Relaxed structures from a DFT study of the gas-phase ligand exchange AlCl3 + SiH(CH3)3 → AlHCl2 + SiCl(CH3)3

They can include metastable forms and fragments. Learned potentials proposed many of the starting structures.

A free molecule (3 C, 10 H and 1 Si atoms, singlet), relaxed in ωB97X-D3(BJ):
14
pbc="F F F"
C -0.224 -0.447 1.705
H -1.278 -0.752 1.594
H -0.181 0.352 2.461
H 0.338 -1.312 2.093
Si 0.472 0.133 0.065
H 1.898 0.533 0.262
C 0.403 -1.254 -1.192
H 0.974 -2.132 -0.849
H -0.639 -1.574 -1.361
H 0.821 -0.937 -2.16
C -0.491 1.614 -0.556
H -1.55 1.351 -0.712
H -0.089 1.978 -1.515
H -0.452 2.446 0.165

A free molecule (3 C, 1 Cl, 9 H and 1 Si atoms, singlet), relaxed in ωB97X-D3(BJ):
14
pbc="F F F"
C 0.51 1.173 -1.242
H 1.341 1.635 -0.684
H -0.212 1.963 -1.501
H 0.913 0.758 -2.178
Si -0.299 -0.155 -0.22
C 0.885 -1.539 0.161
H 1.729 -1.168 0.766
H 0.384 -2.341 0.725
H 1.291 -1.975 -0.765
C -1.057 0.542 1.33
H -0.278 0.982 1.974
H -1.574 -0.244 1.902
H -1.79 1.327 1.089
Cl -1.843 -0.957 -1.357

The reactants' complex (1 Al, 3 C, 3 Cl, 10 H and 1 Si atoms, singlet), relaxed in ωB97X-D3(BJ):
18
pbc="F F F"
Al 1.791 -0.529 1.83
Cl 1.31 1.356 2.622
Cl 3.755 -0.814 1.17
Cl 0.774 -2.185 2.618
C -0.459 -1.155 -1.797
H 0.398 -1.127 -2.487
H -0.563 -2.181 -1.413
H -1.368 -0.912 -2.371
Si -0.247 0.055 -0.403
H 1.069 -0.45 0.217
C -1.597 -0.052 0.86
H -1.401 0.6 1.723
H -1.724 -1.083 1.223
H -2.541 0.269 0.391
C 0.145 1.781 -0.957
H 1.011 1.795 -1.637
H -0.719 2.205 -1.494
H 0.367 2.427 -0.095
